Relaxed point defects in CuLiSe2Sr4F6 (P-4m2)

Each is one defect in a periodic cell, named by the atoms that it adds and removes. Nearby atoms may have rearranged, and its site needn't be the most stable one. Unless it was free, the lattice is the bulk crystal's, which may come from another functional.

One F vacancy (Cu8F47Li8Se16Sr32, charge -1), relaxed in r2SCAN:
111
Lattice="8.1682 8.1682 0 -8.1682 8.1682 0 0 0 14.6677" pbc="T T T"
Li -2.032 2.046 0.005
Li 2.037 2.047 0.003
Cu 0.002 4.067 0.001
Cu 4.087 4.086 0
Cu -8.165 8.167 0.014
Cu -4.086 8.167 0
Cu 4.091 8.167 0.002
Cu 4.086 12.247 0
Cu 0.002 12.267 0.001
Li -2.033 14.288 0.005
Li 2.036 14.286 0.002
Se 0.004 2.047 1.48
Se -4.079 6.119 1.456
Se 0.004 6.133 1.459
Se 4.084 6.12 1.466
Se -4.077 10.215 1.459
Se 0.004 10.2 1.457
Se 4.086 10.213 1.466
Se 0.003 14.285 1.479
Sr -2.041 4.085 3.009
Sr 2.048 4.085 3.009
Sr -2.051 8.167 3.008
Sr 2.059 8.167 3.01
Sr -2.041 12.249 3.009
Sr 2.048 12.248 3.008
Sr -6.118 8.166 3.051
Sr 6.126 8.167 3.054
F -2.07 2.099 4.444
F 2.076 2.098 4.443
F -4.081 4.083 4.431
F 0.003 4.094 4.423
F -2.039 6.129 4.443
F 2.045 6.129 4.444
F 0.004 8.167 4.427
F -2.039 10.204 4.443
F 2.045 10.205 4.444
F 0.004 12.24 4.423
F -4.08 12.251 4.432
F -2.07 14.235 4.444
F 2.076 14.235 4.443
F -4.057 8.167 4.456
F 4.064 8.167 4.459
Sr 0.003 2.009 5.856
Sr -4.089 6.124 5.878
Sr 0.002 6.117 5.871
Sr 4.095 6.124 5.879
Sr -4.089 10.21 5.878
Sr 0.003 10.217 5.872
Sr 4.094 10.211 5.879
Sr 0.003 14.325 5.856
F -2.045 2.047 7.343
F -4.082 4.083 7.337
F 0.002 4.104 7.346
F -6.117 6.12 7.343
F -2.04 6.128 7.332
F 2.044 6.129 7.332
F -4.072 8.167 7.347
F 0.002 8.167 7.329
F 4.077 8.168 7.349
F -6.117 10.216 7.343
F -2.04 10.206 7.332
F 2.045 10.206 7.332
F 0.002 12.231 7.346
F -4.082 12.252 7.338
F -2.045 14.288 7.344
F -8.166 8.167 7.416
Sr -2.035 4.08 8.777
Sr 2.04 4.08 8.777
Sr -6.125 8.168 8.78
Sr -2.038 8.167 8.782
Sr 2.043 8.167 8.782
Sr 6.13 8.168 8.78
Sr -2.035 12.255 8.777
Sr 2.04 12.255 8.777
F -2.04 2.042 10.222
F -4.081 4.083 10.222
F 0.003 4.083 10.233
F -6.123 6.125 10.222
F -2.039 6.126 10.214
F 2.043 6.127 10.214
F -4.077 8.167 10.233
F 0.003 8.168 10.229
F 4.082 8.168 10.233
F -6.123 10.21 10.222
F -2.039 10.209 10.214
F 2.044 10.208 10.214
F -4.081 12.251 10.223
F 0.003 12.252 10.233
F -2.04 14.294 10.222
F -8.166 8.168 10.255
Sr -4.083 6.124 11.648
Sr 0.002 6.124 11.648
Sr 4.088 6.125 11.648
Sr -4.083 10.21 11.647
Sr 0.003 10.211 11.649
Sr 4.088 10.21 11.647
Sr 0.002 2.039 11.652
Sr 0.003 14.295 11.652
Se -2.043 4.084 13.175
Se 2.048 4.086 13.175
Se -6.125 8.167 13.188
Se -2.04 8.167 13.184
Se 2.046 8.167 13.185
Se 6.128 8.167 13.188
Se 2.048 12.247 13.174
Se -2.043 12.25 13.176
Li -2.04 6.119 14.66
Li 2.047 6.12 14.662
Cu 0.003 8.166 14.658
Li -2.04 10.215 14.66
Li 2.048 10.215 14.662

One Se vacancy (Cu8F48Li8Se15Sr32, charge +2), relaxed in r2SCAN:
111
Lattice="8.1682 8.1682 0 -8.1682 8.1682 0 0 0 14.6677" pbc="T T T"
Li -6.084 6.093 0.021
Li 6.087 6.093 0.021
Li -2.08 6.159 0.02
Li 2.083 6.159 0.021
Cu -4.067 8.157 0.011
Cu 4.069 8.158 0.011
Li -2.073 10.21 0.011
Li 2.074 10.21 0.01
Cu -4.068 12.264 0.013
Cu 4.069 12.263 0.011
Se -4.08 6.125 1.506
Se 0.001 6.079 1.498
Se 4.086 6.129 1.506
Se -4.183 10.209 1.499
Se 0.001 10.211 1.458
Se 4.181 10.211 1.498
Se 0.002 14.342 1.5
Sr -2.036 8.186 3.042
Sr 2.039 8.184 3.043
Sr -2.036 12.234 3.041
Sr 2.038 12.234 3.042
Sr -2.116 4.169 3.082
Sr 2.118 4.174 3.081
Sr -6.047 8.079 3.081
Sr 6.049 8.082 3.081
F 0.001 0.026 4.343
F -2.001 2.041 4.35
F 2.003 2.042 4.349
F 0.001 4.057 4.345
F 0.001 8.163 4.426
F -2.049 10.21 4.446
F 2.05 10.21 4.446
F 0.001 12.258 4.427
F -2.048 6.148 4.478
F 2.05 6.148 4.479
F -4.07 8.158 4.47
F 4.072 8.159 4.47
F -4.071 12.261 4.468
F 4.072 12.261 4.468
F -2.048 14.271 4.478
F 2.05 14.271 4.478
Sr 0 2.042 5.873
Sr -4.083 6.124 5.942
Sr 0.001 6.129 5.899
Sr 4.084 6.126 5.941
Sr -4.088 10.21 5.894
Sr 0.002 10.21 5.891
Sr 4.09 10.211 5.894
Sr 0.001 14.291 5.9
F 0.001 0.007 7.302
F -2.032 2.042 7.302
F 2.034 2.042 7.302
F 0.001 4.077 7.302
F -2.034 6.125 7.347
F 2.036 6.125 7.348
F -4.089 8.177 7.347
F 0 8.166 7.327
F 4.09 8.177 7.347
F -2.048 10.21 7.324
F 2.049 10.21 7.323
F -4.089 12.243 7.347
F 4.09 12.244 7.347
F 0 12.254 7.327
F -2.034 14.295 7.347
F 2.036 14.295 7.348
Sr -2.037 4.079 8.771
Sr 2.038 4.08 8.772
Sr -6.131 8.172 8.772
Sr -2.041 8.177 8.775
Sr 2.043 8.177 8.775
Sr 6.132 8.173 8.771
Sr -2.042 12.245 8.776
Sr 2.044 12.243 8.775
F -2.042 2.042 10.217
F 2.044 2.042 10.216
F -4.076 4.085 10.237
F 0.001 4.09 10.226
F 4.077 4.085 10.238
F -6.121 6.126 10.22
F -2.045 6.126 10.219
F 2.047 6.126 10.22
F 6.123 6.127 10.219
F -4.09 8.167 10.236
F 0.001 8.187 10.225
F 4.092 8.167 10.236
F -2.036 10.21 10.222
F 2.038 10.21 10.222
F 0.001 12.234 10.224
F 0.001 16.331 10.229
Sr 0.001 2.044 11.606
Sr -4.083 6.127 11.624
Sr 4.085 6.126 11.625
Sr 0.001 6.161 11.588
Sr -4.063 10.21 11.608
Sr 0.002 10.211 11.648
Sr 4.064 10.21 11.608
Sr 0 14.257 11.588
Se -2.03 4.077 13.234
Se 2.033 4.078 13.235
Se -6.138 8.174 13.235
Se -2.061 8.168 13.219
Se 2.064 8.167 13.218
Se 6.138 8.175 13.234
Se -2.062 12.252 13.22
Se 2.065 12.253 13.218
Cu 0.001 4.473 14.413
Cu 0.001 15.946 14.414
Li -5.969 10.21 14.541
Li 5.969 10.21 14.541
Cu 0.002 8.171 14.639
Cu 0.001 12.249 14.639

One Se vacancy (Cu8F48Li8Se15Sr32, charge -2), relaxed in r2SCAN:
111
Lattice="8.1682 8.1682 0 -8.1682 8.1682 0 0 0 14.6677" pbc="T T T"
Li -1.971 6.086 0.001
Li 1.973 6.085 0.001
Li -2.069 10.21 0.001
Li 2.07 10.21 0.001
Li -1.97 14.334 0
Li 1.972 14.334 0
Li -1.633 2.043 0.186
Li 1.636 2.044 0.188
Cu 0.003 0.147 0.479
Cu 0.002 3.94 0.481
Se -4.084 6.125 1.438
Se 4.086 6.125 1.438
Se -4.155 10.21 1.444
Se 4.157 10.212 1.444
Se 0.001 10.209 1.476
Se 0.001 6.362 1.566
Se 0.001 14.059 1.566
Sr -1.984 4.128 2.95
Sr 1.986 4.127 2.949
Sr 6.184 8.124 2.95
Sr -6.181 8.126 2.951
Sr -2.056 8.195 2.999
Sr 2.058 8.194 2.998
Sr -2.056 12.226 2.999
Sr 2.057 12.225 3
F -1.992 2.042 4.379
F 1.994 2.043 4.38
F -4.061 4.083 4.43
F 0.001 4.092 4.449
F 4.063 4.084 4.43
F -4.105 8.168 4.43
F 4.107 8.169 4.43
F 0.001 16.329 4.448
F -2.042 6.152 4.454
F 2.044 6.152 4.454
F 0.001 8.201 4.48
F -2.053 10.21 4.461
F 2.054 10.209 4.461
F 0.001 12.219 4.48
F -2.042 14.268 4.453
F 2.044 14.268 4.453
Sr -4.115 10.209 5.837
Sr 4.117 10.21 5.838
Sr 0.001 2.041 5.86
Sr -4.084 6.126 5.857
Sr 0.001 6.139 5.863
Sr 4.086 6.127 5.858
Sr 0.001 10.21 5.885
Sr 0.001 14.283 5.862
F -2.034 2.043 7.306
F 2.036 2.043 7.307
F -4.076 4.08 7.311
F 0.001 4.086 7.322
F 4.078 4.08 7.311
F -6.125 6.124 7.32
F -2.042 6.128 7.321
F 2.044 6.128 7.32
F -8.168 8.166 7.322
F -4.091 8.172 7.312
F 0.001 8.17 7.345
F 4.092 8.172 7.311
F -2.059 10.21 7.316
F 2.06 10.21 7.316
F 0.001 12.251 7.344
F -2.041 14.292 7.32
Sr -2.039 4.081 8.789
Sr 2.04 4.083 8.79
Sr -6.129 8.17 8.789
Sr -2.045 8.173 8.781
Sr 2.048 8.173 8.781
Sr 6.129 8.17 8.789
Sr -2.045 12.249 8.782
Sr 2.047 12.247 8.781
F 0.001 0.007 10.212
F -2.028 2.042 10.191
F 2.03 2.042 10.19
F 0.001 4.076 10.212
F -2.034 6.135 10.181
F 2.035 6.136 10.181
F -4.074 8.172 10.185
F 0.001 8.168 10.22
F 4.076 8.173 10.186
F -2.039 10.21 10.204
F 2.04 10.21 10.204
F -4.073 12.247 10.185
F 4.075 12.248 10.185
F 0.001 12.252 10.219
F -2.033 14.285 10.182
F 2.036 14.285 10.181
Sr 4.085 6.126 11.65
Sr 0.001 2.043 11.732
Sr -4.084 6.125 11.652
Sr 0.002 6.105 11.662
Sr -4.112 10.21 11.671
Sr 0.002 10.21 11.661
Sr 4.113 10.211 11.67
Sr 0.002 14.314 11.663
Se -2.068 4.106 13.118
Se 2.069 4.106 13.119
Se -6.098 8.146 13.118
Se 6.101 8.145 13.117
Se -2.04 8.174 13.179
Se 2.04 8.174 13.179
Se -2.039 12.245 13.179
Se 2.042 12.246 13.179
Cu -4.04 4.072 14.621
Cu 4.042 4.072 14.621
Cu -4.127 8.179 14.623
Cu 0.001 8.215 14.626
Cu 4.128 8.179 14.622
Cu 0.001 12.205 14.626

One Se vacancy (Cu8F48Li8Se15Sr32, charge +1, atomic moments summing to 0.3 μB), relaxed in r2SCAN:
111
Lattice="8.1682 8.1682 0 -8.1682 8.1682 0 0 0 14.6677" pbc="T T T"
Li -1.953 2.042 0.006
Li 1.955 2.043 0.005
Cu -4.077 4.078 -0.001
Li -6.104 6.109 0.006
Li -2.063 6.142 0.005
Li 2.065 6.144 0.006
Li 6.106 6.11 0.004
Cu -4.089 8.174 0
Cu 4.092 8.175 -0.001
Li -2.071 10.21 0.009
Li 2.073 10.21 0.009
Cu -4.088 12.246 0
Se -4.083 6.126 1.489
Se 0 6.1 1.481
Se 4.086 6.126 1.486
Se -4.167 10.21 1.478
Se 0.001 10.21 1.46
Se 4.17 10.211 1.479
Se 0 14.319 1.481
Sr -2.079 4.137 3.032
Sr 2.08 4.137 3.031
Sr -6.088 8.115 3.034
Sr 6.089 8.115 3.034
Sr -2.047 8.178 3.022
Sr 2.05 8.178 3.022
Sr -2.046 12.242 3.02
Sr 2.048 12.242 3.021
F 0.001 0.014 4.374
F -2.011 2.042 4.373
F 2.012 2.042 4.373
F -4.083 4.089 4.444
F 0.001 4.07 4.373
F 4.084 4.09 4.444
F -4.084 8.162 4.445
F 0.001 8.167 4.417
F 4.085 8.162 4.445
F -2.048 10.21 4.437
F 2.049 10.21 4.437
F 0.001 12.253 4.419
F -2.045 6.137 4.454
F 2.047 6.137 4.454
F -2.045 14.281 4.454
F 2.046 14.281 4.454
Sr 0 2.041 5.872
Sr -4.083 6.126 5.909
Sr 0.001 6.132 5.885
Sr 4.085 6.127 5.909
Sr -4.09 10.209 5.879
Sr 0.002 10.209 5.882
Sr 4.091 10.209 5.879
Sr 0.001 14.289 5.886
F 0.001 0.002 7.312
F -2.037 2.042 7.311
F 2.038 2.042 7.311
F -4.08 4.079 7.338
F 0.001 4.082 7.311
F -2.038 6.126 7.339
F 2.039 6.126 7.339
F -4.087 8.172 7.338
F 0.001 8.168 7.327
F 4.088 8.172 7.338
F -2.047 10.21 7.323
F 2.049 10.21 7.323
F -4.087 12.247 7.338
F 0.001 12.252 7.327
F -2.038 14.293 7.339
F 2.04 14.293 7.339
Sr -2.038 4.082 8.781
Sr 2.039 4.082 8.781
Sr -6.129 8.17 8.781
Sr -2.04 8.175 8.782
Sr 2.042 8.176 8.782
Sr 6.13 8.17 8.78
Sr -2.04 12.245 8.783
Sr 2.042 12.244 8.782
F -2.042 2.042 10.217
F -4.078 4.085 10.24
F 0.001 4.09 10.229
F 4.08 4.085 10.24
F -6.121 6.125 10.223
F -2.045 6.128 10.223
F 2.048 6.128 10.223
F 6.123 6.125 10.223
F -4.088 8.167 10.239
F 0.001 8.177 10.232
F 4.09 8.167 10.239
F -6.124 10.21 10.217
F -2.045 10.21 10.227
F 2.047 10.21 10.227
F 0.001 12.244 10.231
F 0.001 16.331 10.23
Sr 0.001 2.043 11.627
Sr -4.083 6.126 11.646
Sr 0.001 6.143 11.622
Sr 4.085 6.126 11.645
Sr -4.082 10.21 11.644
Sr 0.001 10.212 11.647
Sr 4.084 10.21 11.644
Sr 0.001 14.276 11.623
Se -2.029 4.074 13.225
Se 2.033 4.077 13.226
Se -6.137 8.177 13.226
Se -2.053 8.168 13.211
Se 2.056 8.168 13.21
Se 6.14 8.178 13.225
Se -2.054 12.252 13.211
Se 2.057 12.252 13.21
Cu 0.001 4.294 14.53
Cu 0.001 16.128 14.532
Cu 0.001 8.172 14.657
Cu 0.001 12.249 14.656

One Se vacancy (Cu8F48Li8Se15Sr32, charge -1, atomic moments summing to 0.4 μB), relaxed in r2SCAN:
111
Lattice="8.1682 8.1682 0 -8.1682 8.1682 0 0 0 14.6677" pbc="T T T"
Li -2.064 10.209 0.004
Li 2.066 10.21 0.004
Li -1.743 2.042 0.124
Li 1.744 2.043 0.124
Cu 0.001 0.121 0.292
Cu 0.001 3.965 0.291
Se -4.083 6.125 1.446
Se 4.087 6.125 1.446
Se -4.144 10.21 1.449
Se 0.001 6.247 1.496
Se 0.001 10.21 1.476
Se 4.146 10.211 1.451
Se 0.001 14.172 1.496
Sr -2.005 4.114 2.957
Sr 2.007 4.114 2.957
Sr -6.161 8.138 2.957
Sr 6.163 8.139 2.957
Sr -2.048 8.181 2.998
Sr 2.05 8.181 2.998
Sr -2.047 12.239 2.998
Sr 2.049 12.239 2.998
F 0.001 0.001 4.421
F -2 2.042 4.378
F 2.002 2.042 4.378
F -4.065 4.085 4.419
F 0.001 4.083 4.421
F 4.067 4.085 4.418
F -2.041 6.139 4.44
F 2.043 6.139 4.44
F -4.101 8.167 4.419
F 0.001 8.183 4.446
F 4.103 8.167 4.419
F -2.05 10.21 4.445
F 2.053 10.21 4.445
F 0.001 12.237 4.446
F -2.041 14.281 4.439
F 2.042 14.281 4.44
Sr -4.105 10.21 5.845
Sr 4.107 10.211 5.845
Sr 0.001 2.042 5.863
Sr -4.083 6.126 5.863
Sr 0.001 6.133 5.864
Sr 4.085 6.126 5.863
Sr 0.001 10.21 5.873
Sr 0.001 14.287 5.864
F -2.036 2.042 7.311
F 2.038 2.042 7.311
F -4.078 4.081 7.318
F 0.001 4.085 7.321
F 4.08 4.081 7.318
F -6.126 6.125 7.325
F -2.041 6.128 7.325
F 2.043 6.128 7.324
F -8.168 8.167 7.321
F -4.089 8.172 7.318
F 0.001 8.17 7.337
F 4.09 8.172 7.318
F -2.053 10.21 7.319
F 2.055 10.21 7.319
F 0.001 12.25 7.337
F -2.041 14.293 7.325
Sr -2.04 4.082 8.79
Sr 2.041 4.083 8.791
Sr -6.127 8.17 8.791
Sr -2.047 8.172 8.789
Sr 2.049 8.172 8.789
Sr 6.129 8.17 8.79
Sr -2.047 12.249 8.789
Sr 2.049 12.248 8.789
F 0.001 0.004 10.227
F -2.03 2.042 10.214
F 2.031 2.042 10.213
F -4.083 4.081 10.218
F 0.001 4.08 10.226
F -2.039 6.13 10.207
F 2.04 6.131 10.206
F -4.084 8.171 10.217
F 0.001 8.169 10.229
F 4.086 8.172 10.217
F -2.046 10.21 10.219
F 2.048 10.21 10.219
F -4.083 12.249 10.218
F 0.001 12.251 10.229
F -2.038 14.291 10.207
F 2.04 14.29 10.207
Sr 0.001 2.042 11.717
Sr -4.084 6.127 11.659
Sr 0.001 6.115 11.666
Sr 4.085 6.127 11.659
Sr -4.112 10.21 11.677
Sr 0.002 10.21 11.659
Sr 4.113 10.21 11.677
Sr 0.001 14.306 11.667
Se -2.031 4.098 13.184
Se 2.033 4.099 13.185
Se -6.136 8.154 13.184
Se -2.042 8.174 13.19
Se 2.045 8.175 13.19
Se 6.137 8.153 13.184
Se -2.041 12.245 13.189
Se 2.044 12.245 13.19
Cu -4.05 4.071 14.633
Cu 4.052 4.071 14.632
Cu -4.117 8.18 14.634
Cu 0.001 8.198 14.649
Cu 4.119 8.18 14.634
Cu 0.001 12.22 14.65
Li -2.01 6.115 14.662
Li 2.012 6.116 14.662
Li -2.009 14.304 14.661
Li 2.011 14.304 14.661

One Cu vacancy (Cu7F48Li8Se16Sr32, charge -1), loosely relaxed in r2SCAN:
111
Lattice="8.1682 8.1682 0 -8.1682 8.1682 0 0 0 14.6677" pbc="T T T"
Li -1.97 1.971 0
Li 1.972 1.972 0.002
Cu 0.001 4.066 0.02
Li -2.043 6.127 0.002
Li 2.044 6.127 0.001
Li -6.196 6.197 0
Li 6.199 6.198 -0.001
Li -2.043 10.209 0.002
Li 2.044 10.21 0.002
Cu 0.002 12.274 0.016
Se -4.092 6.13 1.473
Se 0 6.147 1.48
Se 4.093 6.131 1.47
Se -4.091 10.206 1.474
Se 0 10.191 1.48
Se 4.093 10.205 1.472
Se 0.001 2.103 1.553
Se -0.001 14.235 1.552
Sr -2.028 4.081 3.012
Sr 2.029 4.082 3.011
Sr -6.15 8.169 2.992
Sr -2.051 8.17 3.005
Sr 2.052 8.169 3.005
Sr 6.15 8.169 2.991
Sr -2.03 12.253 3.012
Sr 2.031 12.252 3.011
F -4.083 4.084 4.44
F 4.084 4.084 4.44
F -4.095 8.168 4.43
F 0.001 8.168 4.44
F 4.096 8.168 4.43
F 0 0 4.451
F 0.001 4.105 4.477
F -6.123 6.129 4.461
F -2.043 6.136 4.455
F 2.043 6.136 4.456
F 6.123 6.13 4.46
F -6.123 10.207 4.462
F -2.042 10.201 4.457
F 2.043 10.2 4.457
F 6.123 10.206 4.461
F 0.001 12.232 4.477
Sr -0.001 2.048 5.875
Sr -4.086 6.124 5.875
Sr 0 6.129 5.882
Sr 4.087 6.125 5.875
Sr -4.085 10.211 5.873
Sr 0 10.207 5.882
Sr 4.087 10.212 5.874
Sr 0 14.289 5.876
F 0 0.001 7.33
F -2.042 2.042 7.333
F 2.042 2.042 7.333
F -4.084 4.084 7.333
F 0.001 4.085 7.347
F 4.083 4.083 7.333
F -6.126 6.126 7.333
F -2.042 6.126 7.333
F 2.042 6.126 7.333
F 6.126 6.126 7.333
F -4.082 8.169 7.318
F 0 8.168 7.333
F 4.082 8.168 7.318
F -2.042 10.21 7.334
F 2.042 10.21 7.334
F 0 12.25 7.347
Sr -2.043 4.083 8.79
Sr 2.043 4.083 8.791
Sr -6.121 8.167 8.787
Sr -2.039 8.167 8.784
Sr 2.04 8.168 8.784
Sr 6.121 8.167 8.786
Sr -2.043 12.255 8.79
Sr 2.043 12.254 8.79
F 0 0 10.208
F -2.038 2.045 10.205
F 2.039 2.045 10.205
F -4.084 4.083 10.228
F 0 4.074 10.236
F 4.084 4.083 10.228
F -2.034 6.125 10.212
F 2.034 6.126 10.212
F -4.065 8.169 10.189
F 0 8.168 10.224
F 4.066 8.168 10.189
F -2.035 10.211 10.212
F 2.035 10.211 10.212
F 0 12.262 10.236
F -2.038 14.291 10.205
F 2.038 14.291 10.206
Sr 0 2.017 11.671
Sr -4.088 6.141 11.654
Sr 0 6.119 11.659
Sr 4.089 6.141 11.654
Sr -4.088 10.195 11.656
Sr 0.001 10.217 11.659
Sr 4.089 10.195 11.656
Sr 0 14.32 11.671
Se -6.067 8.171 13.117
Se 6.069 8.169 13.116
Se -2.036 4.078 13.204
Se 2.037 4.076 13.204
Se -2.024 8.168 13.189
Se 2.024 8.169 13.189
Se -2.037 12.258 13.204
Se 2.038 12.259 13.203
Cu -4.104 8.168 14.641
Cu 4.103 8.168 14.638
Cu -4.083 4.085 14.661
Cu 0 8.169 14.663
Cu -4.084 12.25 14.661

One interstitial Se atom (Cu8F48Li8Se17Sr32, charge -2), loosely relaxed in r2SCAN:
113
Lattice="8.1682 8.1682 0 -8.1682 8.1682 0 0 0 14.6677" pbc="T T T"
Li -6.124 6.13 0.011
Li -6.125 10.202 0.01
Se -0.023 2.061 1.42
Se -4.057 6.102 1.419
Se 0.016 6.134 1.411
Se 4.072 6.135 1.411
Se -4.058 10.231 1.419
Se 0.016 10.198 1.41
Se 4.071 10.196 1.412
Se -0.024 14.271 1.419
Sr 2.043 4.194 2.936
Sr -1.929 8.166 2.937
Sr 6.01 8.166 2.934
Sr 2.043 12.144 2.938
Sr -2.041 4.082 3.032
Sr 2.047 8.165 3.017
Sr -2.04 12.252 3.03
Sr -6.123 8.164 3.077
F 2.042 2.333 4.234
F -3.819 8.164 4.182
F 7.905 8.161 4.182
F 2.042 14.006 4.229
F -0.017 4.13 4.407
F 4.104 4.129 4.406
F -1.999 6.111 4.424
F 6.085 6.111 4.424
F 2.043 6.158 4.446
F 0.037 8.168 4.433
F 4.052 8.167 4.437
F -2 10.222 4.425
F 2.044 10.175 4.444
F 6.087 10.221 4.424
F -0.017 12.203 4.407
F 4.103 12.204 4.407
Sr 0.03 2.017 5.873
Sr -4.109 6.148 5.87
Sr -0.008 6.117 5.888
Sr 4.094 6.115 5.888
Se -6.124 8.168 5.89
Sr -4.11 10.185 5.87
Sr -0.006 10.219 5.888
Sr 4.095 10.218 5.888
Sr 0.028 14.318 5.871
F -0.016 4.126 7.353
F 4.098 4.12 7.352
F -2.002 6.111 7.353
F 6.084 6.108 7.354
F 2.044 6.152 7.352
F 0.029 8.167 7.351
F 4.058 8.167 7.351
F -2.001 10.225 7.353
F 2.044 10.182 7.351
F 6.089 10.224 7.354
F -0.014 12.212 7.353
F 4.101 12.21 7.353
F 2.032 2.3 7.542
F 7.911 8.16 7.543
F 2.047 14.036 7.544
F -3.828 8.169 7.552
Sr -6.125 8.166 8.742
Sr -2.042 4.083 8.768
Sr 2.043 8.168 8.791
Sr -2.041 12.252 8.768
Sr 2.043 4.166 8.853
Sr -1.955 8.167 8.853
Sr 6.043 8.167 8.851
Sr 2.043 12.168 8.851
F 2.044 2.062 10.292
F -0.011 4.101 10.262
F 4.097 4.102 10.262
F -2.022 6.112 10.251
F 6.108 6.112 10.251
F 2.043 6.176 10.282
F -4.059 8.167 10.307
F 0.052 8.167 10.295
F 4.035 8.166 10.294
F 8.145 8.167 10.305
F -2.022 10.223 10.251
F 2.044 10.159 10.282
F 6.108 10.222 10.25
F -0.011 12.233 10.262
F 4.097 12.233 10.262
F 2.043 14.272 10.293
Sr 0.007 2.036 11.642
Sr -4.089 6.129 11.644
Sr -4.089 10.204 11.643
Sr 0.007 14.297 11.643
Sr -0.005 6.118 11.684
Sr 4.092 6.118 11.684
Sr -0.005 10.216 11.683
Sr 4.092 10.215 11.684
Se -2.041 4.082 13.172
Se 2.043 4.089 13.185
Se -6.124 8.165 13.208
Se -2.032 8.167 13.184
Se 2.044 8.167 13.186
Se 6.119 8.167 13.183
Se 2.044 12.244 13.184
Se -2.042 12.252 13.172
Li -2.038 2.048 14.644
Cu -4.075 4.103 14.633
Cu -0.006 4.061 14.633
Li -2.043 6.116 14.644
Li 2.044 6.129 14.632
Cu 0.01 8.166 14.622
Cu 4.078 8.166 14.622
Li -2.044 10.218 14.643
Li 2.044 10.205 14.631
Cu -4.076 12.229 14.633
Cu -0.006 12.272 14.632
Li -2.038 14.285 14.644
Cu -4.076 8.166 14.662
Cu 8.164 8.166 14.66

One interstitial Se atom (Cu8F48Li8Se17Sr32, charge -1, atomic moments summing to 0.7 μB), loosely relaxed in r2SCAN:
113
Lattice="8.1682 8.1682 0 -8.1682 8.1682 0 0 0 14.6677" pbc="T T T"
Se -0.006 2.039 1.441
Se -4.063 6.095 1.432
Se 0.019 6.108 1.437
Se 4.068 6.108 1.437
Se -4.075 10.208 1.441
Se 0.009 10.195 1.423
Se 4.078 10.194 1.423
Se -0.018 14.263 1.431
Sr -1.931 8.161 2.936
Sr 6.017 8.161 2.935
Sr 2.043 12.137 2.938
Sr -2.025 4.062 3.008
Sr 2.043 4.093 2.996
Sr -6.125 8.087 3.016
Sr 2.043 8.143 3.005
Sr -2.056 12.231 3.008
F -3.847 8.159 4.206
F 7.933 8.161 4.207
F 2.043 14.007 4.28
F 2.043 2.147 4.36
F -0.001 4.076 4.436
F -1.983 6.095 4.412
F 2.043 6.118 4.439
F 6.069 6.095 4.412
F 0.036 8.161 4.436
F 4.05 8.161 4.436
F -2.007 10.212 4.439
F 2.043 10.174 4.436
F 6.093 10.213 4.439
F -4.08 12.244 4.436
F -0.033 12.211 4.4
F 4.119 12.211 4.399
Sr -4.04 6.131 5.818
Sr -0.043 14.299 5.818
Sr -0.043 2.028 5.917
Sr 0.008 6.115 5.885
Sr 4.078 6.115 5.885
Se -6.125 8.163 5.881
Sr -4.04 10.196 5.918
Sr 0.007 10.216 5.879
Sr 4.079 10.216 5.879
F -4.079 4.092 7.323
F -2.006 6.116 7.334
F 6.092 6.117 7.335
F 0.025 8.171 7.346
F 4.061 8.171 7.347
F 2.043 10.218 7.344
F -0.003 12.26 7.323
F -0.027 4.11 7.355
F 2.043 6.151 7.353
F -1.988 10.235 7.36
F 6.074 10.235 7.36
F -4.056 12.279 7.355
F 2.043 14.202 7.407
F 2.043 2.288 7.501
F -3.858 8.163 7.53
F 7.943 8.164 7.53
Sr -2.05 4.099 8.79
Sr -6.125 8.231 8.816
Sr 2.043 8.188 8.799
Sr -2.032 12.267 8.79
Sr 2.043 12.255 8.796
Sr 2.043 4.166 8.855
Sr -1.964 8.172 8.856
Sr 6.05 8.172 8.856
F -4.088 4.095 10.243
F -6.125 6.145 10.243
F 2.043 10.219 10.237
F 0.006 12.263 10.242
F -0.01 0.019 10.302
F -2.061 2.063 10.25
F 2.043 2.074 10.292
F -0.012 4.107 10.262
F 4.098 4.107 10.262
F -2.027 6.127 10.251
F 6.113 6.127 10.252
F 2.043 6.179 10.274
F -4.071 8.187 10.301
F 0.047 8.179 10.29
F 4.039 8.179 10.29
F -2.02 10.231 10.25
Sr 0.006 14.307 11.65
Sr -0.005 2.055 11.663
Sr -4.087 6.139 11.65
Sr 0.001 6.13 11.686
Sr 4.086 6.13 11.686
Sr -4.076 10.223 11.663
Sr 0.009 10.232 11.669
Sr 4.077 10.231 11.669
Se -2.04 4.083 13.179
Se 2.044 4.087 13.184
Se -6.123 8.162 13.209
Se -2.031 8.166 13.189
Se 2.043 8.166 13.187
Se 6.119 8.166 13.187
Se 2.043 12.247 13.179
Se -2.041 12.251 13.179
Li -2.035 2.043 14.647
Cu -4.077 4.091 14.63
Cu 0.003 4.053 14.646
Li 2.043 6.117 14.648
Cu 0.013 8.153 14.633
Cu 4.075 8.154 14.633
Li -2.046 10.211 14.648
Li 2.043 10.201 14.636
Cu -4.084 12.222 14.645
Cu -0.003 12.259 14.629
Li -2.035 6.114 14.651
Cu -4.073 8.154 14.656
Li -6.124 10.205 14.665
Li -2.046 14.283 14.65
Li 2.044 14.282 14.662
Cu -0.005 16.322 14.655
